Relaxed crystal structures

Ba3BiN (Pm-3m), relaxed in PBEsol:
{"group": "Pm-3m", "cell": {"a": 5.471}, "sites": [["Ba", "3c", 0, 0.5, 0.5], ["Bi", "1a", 0, 0, 0], ["N", "1b", 0.5, 0.5, 0.5]]}

KBa2BiO (P4/mmm), relaxed in r2SCAN+rVV10:
{"group": "P4/mmm", "cell": {"a": 5.403, "c": 5.291}, "sites": [["Ba", "2e", 0, 0.5, 0.5], ["K", "1c", 0.5, 0.5, 0], ["Bi", "1a", 0, 0, 0], ["O", "1d", 0.5, 0.5, 0.5]]}

RbBa2BiO (P4/mmm), relaxed in r2SCAN+rVV10:
{"group": "P4/mmm", "cell": {"a": 5.43, "c": 5.446}, "sites": [["Ba", "2e", 0, 0.5, 0.5], ["Rb", "1c", 0.5, 0.5, 0], ["Bi", "1a", 0, 0, 0], ["O", "1d", 0.5, 0.5, 0.5]]}

RbBa2SbO (P4/mmm), relaxed in r2SCAN+rVV10:
{"group": "P4/mmm", "cell": {"a": 5.399, "c": 5.394}, "sites": [["Ba", "2e", 0, 0.5, 0.5], ["Rb", "1c", 0.5, 0.5, 0], ["Sb", "1a", 0, 0, 0], ["O", "1d", 0.5, 0.5, 0.5]]}
